Relaxed surfaces of MnCo3Ga8 (P4/mmm)

Miller indices refer to the conventional cell with roughly a = 8.3 Å, c = 2.6 Å. A slab's termination, or an adsorbate's site, needn't be the most stable one. Unless it was free, the lattice is the bulk crystal's, which may come from another functional.

A (100) slab (12 Co, 32 Ga and 4 Mn atoms), relaxed in r2SCAN with the first 20 atoms held:
48
Lattice="5.2984 0 0 0 8.2925 0 0 0 30.9053" pbc="T T F"
Mn 0 0 13.359
Mn 2.649 0 13.359
Ga 1.325 2.114 13.359
Ga 3.974 2.114 13.359
Co 0 4.146 13.359
Co 2.649 4.146 13.359
Ga 1.325 6.179 13.359
Ga 3.974 6.179 13.359
Ga 1.325 4.146 15.432
Ga 3.974 4.146 15.432
Ga 1.325 0 15.473
Ga 3.974 0 15.473
Co 0 0 17.505
Co 2.649 0 17.505
Ga 1.325 2.074 17.505
Ga 3.974 2.074 17.505
Co 0 4.146 17.505
Co 2.649 4.146 17.505
Ga 1.325 6.219 17.505
Ga 3.974 6.219 17.505
Ga 1.325 4.146 7.096
Ga 3.974 4.146 7.096
Ga 1.325 2.022 9.06
Ga 3.974 2.022 9.06
Ga 1.325 6.27 9.06
Ga 3.974 6.27 9.06
Co 0 4.146 9.218
Co 2.649 4.146 9.218
Co 0 0 9.271
Co 2.649 0 9.271
Ga 1.325 0 11.236
Ga 3.974 0 11.236
Ga 1.325 4.146 11.26
Ga 3.974 4.146 11.26
Ga 1.325 4.146 19.541
Ga 3.974 4.146 19.541
Ga 1.325 0 19.608
Ga 3.974 0 19.608
Co 0 4.146 21.467
Co 2.649 4.146 21.467
Mn 0 0 21.777
Mn 2.649 0 21.777
Ga 1.325 2.192 21.823
Ga 3.974 2.192 21.823
Ga 1.325 6.1 21.823
Ga 3.974 6.1 21.823
Ga 1.325 0 23.965
Ga 3.974 0 23.965

A (100) slab (12 Co, 32 Ga and 4 Mn atoms), relaxed in r2SCAN with the first 24 atoms held:
48
Lattice="5.2984 0 0 0 8.2925 0 0 0 28.8327" pbc="T T F"
Mn 0 0 11.286
Mn 2.649 0 11.286
Ga 1.325 2.114 11.286
Ga 3.974 2.114 11.286
Co 0 4.146 11.286
Co 2.649 4.146 11.286
Ga 1.325 6.179 11.286
Ga 3.974 6.179 11.286
Ga 1.325 0 13.4
Ga 3.974 0 13.4
Ga 1.325 4.146 13.36
Ga 3.974 4.146 13.36
Co 0 0 15.432
Co 2.649 0 15.432
Ga 1.325 2.074 15.432
Ga 3.974 2.074 15.432
Co 0 4.146 15.432
Co 2.649 4.146 15.432
Ga 1.325 6.219 15.432
Ga 3.974 6.219 15.432
Ga 1.325 0 17.465
Ga 3.974 0 17.465
Ga 1.325 4.146 17.505
Ga 3.974 4.146 17.505
Ga 1.325 2.088 6.966
Ga 3.974 2.088 6.966
Ga 1.325 6.204 6.966
Ga 3.974 6.204 6.966
Co 0 0 7.137
Co 2.649 0 7.137
Co 0 4.146 7.262
Co 2.649 4.146 7.262
Ga 1.325 0 9.125
Ga 3.974 0 9.125
Ga 1.325 4.146 9.224
Ga 3.974 4.146 9.224
Co 0 4.146 19.535
Co 2.649 4.146 19.535
Mn 0 0 19.631
Mn 2.649 0 19.631
Ga 1.325 2.121 19.597
Ga 3.974 2.121 19.597
Ga 1.325 6.172 19.597
Ga 3.974 6.172 19.597
Ga 1.325 4.146 21.677
Ga 3.974 4.146 21.677
Ga 1.325 0 21.831
Ga 3.974 0 21.831

A (221) slab (18 Co, 48 Ga and 6 Mn atoms), relaxed in r2SCAN:
72
Lattice="9.8406 0 0 2.8527 9.4181 0 0 0 24.1468" pbc="T T F"
Ga 11.91 6.854 6.912
Ga 10.012 9.412 6.912
Ga 8.771 4.617 7.031
Ga 6.962 7.056 7.031
Mn 12.556 9.316 6.954
Ga 2.436 0.041 7.073
Ga 0.746 2.319 7.073
Ga 5.639 2.38 7.092
Ga 3.913 4.707 7.092
Co 4.801 0.009 7.255
Co 1.401 4.592 7.255
Co 6.342 4.705 7.338
Ga 9.096 1.328 9.035
Ga 10.509 5.939 9.046
Ga 3.908 8.321 9.035
Ga 8.73 8.336 9.046
Mn 11.238 8.338 8.998
Ga 4.19 1.333 9.106
Ga 2.491 3.624 9.106
Ga 7.414 3.638 9.119
Ga 5.631 6.041 9.119
Co 9.881 3.59 9.2
Co 4.926 3.655 9.235
Co 6.3 8.416 9.2
Ga 2.758 0.252 11.093
Ga 7.7 0.266 11.072
Ga 1.041 2.566 11.093
Co 3.498 2.596 11.106
Ga 5.975 2.599 11.114
Co 8.414 2.575 11.088
Ga 9.135 4.904 11.084
Ga 4.219 4.965 11.114
Ga 2.487 7.292 11.072
Co 4.903 7.306 11.088
Ga 7.342 7.321 11.084
Mn 9.839 7.3 11.06
Co 2.063 1.531 13.041
Ga 9.427 1.527 13.032
Ga 4.195 8.58 13.032
Ga 4.52 1.56 13.053
Co 6.988 1.552 13.058
Ga 2.804 3.874 13.053
Ga 7.702 3.86 13.075
Co 3.511 6.238 13.058
Mn 8.416 6.245 13.086
Ga 10.913 6.224 13.062
Ga 5.927 6.252 13.075
Ga 9.12 8.64 13.062
Co 0.636 0.472 14.911
Co 5.521 0.537 14.946
Co 2.114 5.129 14.946
Ga 3.071 0.503 15.041
Ga 7.988 0.488 15.028
Ga 1.371 2.793 15.041
Ga 2.783 7.503 15.028
Ga 6.306 2.798 15.111
Ga 4.506 5.224 15.111
Mn 7.017 5.207 15.149
Ga 9.525 5.208 15.1
Ga 7.746 7.606 15.1
Co 11.913 8.839 16.809
Co 10.601 4.117 16.892
Co 7.014 8.952 16.892
Ga 9.763 1.746 17.054
Ga 4.816 1.807 17.074
Ga 3.126 4.085 17.074
Ga 11.293 6.489 17.115
Ga 4.501 8.838 17.054
Ga 9.484 8.927 17.115
Ga 8.243 4.133 17.235
Mn 5.699 4.228 17.192
Ga 6.345 6.691 17.235

A (310) slab (24 Co, 64 Ga and 8 Mn atoms), relaxed in r2SCAN with the first 36 atoms held:
96
Lattice="5.2984 0 0 0 26.2232 0 0 0 24.1525" pbc="T T F"
Ga 1.325 3.278 10.418
Ga 3.974 3.278 10.418
Ga 1.325 9.821 10.379
Ga 3.974 9.821 10.379
Ga 1.325 16.351 10.431
Ga 3.974 16.351 10.431
Ga 1.325 22.945 10.418
Ga 3.974 22.945 10.418
Co 0 1.311 11.073
Co 2.649 1.311 11.073
Co 0 14.423 11.073
Co 2.649 14.423 11.073
Ga 1.325 5.9 11.729
Ga 3.974 5.9 11.729
Ga 1.325 12.495 11.716
Ga 3.974 12.495 11.716
Ga 1.325 25.567 11.729
Ga 3.974 25.567 11.729
Ga 1.325 19.025 11.768
Ga 3.974 19.025 11.768
Mn 0 10.489 12.385
Mn 2.649 10.489 12.385
Co 0 23.601 12.385
Co 2.649 23.601 12.385
Ga 1.325 1.954 13.001
Ga 3.974 1.954 13.001
Ga 1.325 15.079 13.041
Ga 3.974 15.079 13.041
Ga 1.325 21.635 13.04
Ga 3.974 21.635 13.04
Ga 1.325 8.484 13.053
Ga 3.974 8.484 13.053
Co 0 6.556 13.696
Co 2.649 6.556 13.696
Co 0 19.667 13.696
Co 2.649 19.667 13.696
Mn 0 0.13 6.943
Mn 2.649 0.13 6.943
Co 0 12.845 7.359
Co 2.649 12.845 7.359
Ga 1.325 10.85 7.628
Ga 3.974 10.85 7.628
Ga 1.325 17.411 7.685
Ga 3.974 17.411 7.685
Ga 1.325 24.196 7.655
Ga 3.974 24.196 7.655
Ga 1.325 4.376 7.789
Ga 3.974 4.376 7.789
Co 0 9.079 8.549
Co 2.649 9.079 8.549
Co 0 22.399 8.562
Co 2.649 22.399 8.562
Ga 1.325 20.415 8.854
Ga 3.974 20.415 8.854
Ga 1.325 7.13 8.979
Ga 3.974 7.13 8.979
Ga 1.325 0.736 9.078
Ga 3.974 0.736 9.078
Ga 1.325 13.786 9.098
Ga 3.974 13.786 9.098
Mn 0 18.374 9.672
Mn 2.649 18.374 9.672
Co 0 5.214 9.798
Co 2.649 5.214 9.798
Ga 1.325 24.207 14.314
Ga 3.974 24.207 14.314
Ga 1.325 4.628 14.41
Ga 3.974 4.628 14.41
Ga 1.325 11.215 14.367
Ga 3.974 11.215 14.367
Ga 1.325 17.72 14.361
Ga 3.974 17.72 14.361
Co 0 15.748 14.97
Co 2.649 15.748 14.97
Mn 0 2.553 15.103
Mn 2.649 2.553 15.103
Ga 1.325 7.515 15.591
Ga 3.974 7.515 15.591
Ga 1.325 20.474 15.662
Ga 3.974 20.474 15.662
Ga 1.325 13.791 15.846
Ga 3.974 13.791 15.846
Ga 1.325 0.485 15.955
Ga 3.974 0.485 15.955
Co 0 11.815 16.239
Co 2.649 11.815 16.239
Co 0 24.712 16.179
Co 2.649 24.712 16.179
Ga 1.325 9.871 16.81
Ga 3.974 9.871 16.81
Ga 1.325 22.808 16.823
Ga 3.974 22.808 16.823
Ga 1.325 16.487 16.972
Ga 3.974 16.487 16.972
Ga 1.325 3.374 17.138
Ga 3.974 3.374 17.138

A (210) slab (18 Co, 48 Ga and 6 Mn atoms), relaxed in r2SCAN with the first 24 atoms held:
72
Lattice="5.2984 0 0 0 18.5426 0 0 0 24.4787" pbc="T T F"
Ga 1.325 0 10.849
Ga 3.974 0 10.849
Ga 1.325 9.235 10.867
Ga 3.974 9.235 10.867
Ga 1.325 2.763 11.739
Ga 3.974 2.763 11.739
Co 0 7.417 11.775
Co 2.649 7.417 11.775
Ga 1.325 12.071 11.812
Ga 3.974 12.071 11.812
Co 0 16.688 11.775
Co 2.649 16.688 11.775
Ga 1.325 5.599 12.684
Ga 3.974 5.599 12.684
Ga 1.325 14.835 12.702
Ga 3.974 14.835 12.702
Mn 0 3.709 13.63
Mn 2.649 3.709 13.63
Ga 1.325 8.344 13.63
Ga 3.974 8.344 13.63
Co 0 12.98 13.63
Co 2.649 12.98 13.63
Ga 1.325 17.615 13.629
Ga 3.974 17.615 13.629
Ga 1.325 16.775 7.215
Ga 3.974 16.775 7.215
Ga 1.325 7.279 7.278
Ga 3.974 7.279 7.278
Ga 1.325 9.769 8.033
Ga 3.974 9.769 8.033
Ga 1.325 0.673 8.113
Ga 3.974 0.673 8.113
Co 0 15.025 8.179
Co 2.649 15.025 8.179
Co 0 5.542 8.274
Co 2.649 5.542 8.274
Ga 1.325 13.085 8.678
Ga 3.974 13.085 8.678
Ga 1.325 3.632 8.853
Ga 3.974 3.632 8.853
Mn 0 11.133 9.773
Mn 2.649 11.133 9.773
Co 0 1.796 9.87
Co 2.649 1.796 9.87
Ga 1.325 6.46 9.985
Ga 3.974 6.46 9.985
Ga 1.325 15.796 9.955
Ga 3.974 15.796 9.955
Ga 1.325 11.13 14.448
Ga 3.974 11.13 14.448
Ga 1.325 1.79 14.588
Ga 3.974 1.79 14.588
Co 0 9.359 15.413
Co 2.649 9.359 15.413
Ga 1.325 13.738 15.548
Ga 3.974 13.738 15.548
Co 0 18.459 15.475
Co 2.649 18.459 15.475
Ga 1.325 4.696 15.561
Ga 3.974 4.696 15.561
Ga 1.325 7.683 16.55
Ga 3.974 7.683 16.55
Ga 1.325 16.629 16.48
Ga 3.974 16.629 16.48
Co 0 5.825 17.206
Co 2.649 5.825 17.206
Ga 1.325 10.731 17.183
Ga 3.974 10.731 17.183
Ga 1.325 0.944 17.321
Ga 3.974 0.944 17.321
Mn 0 14.651 17.551
Mn 2.649 14.651 17.551
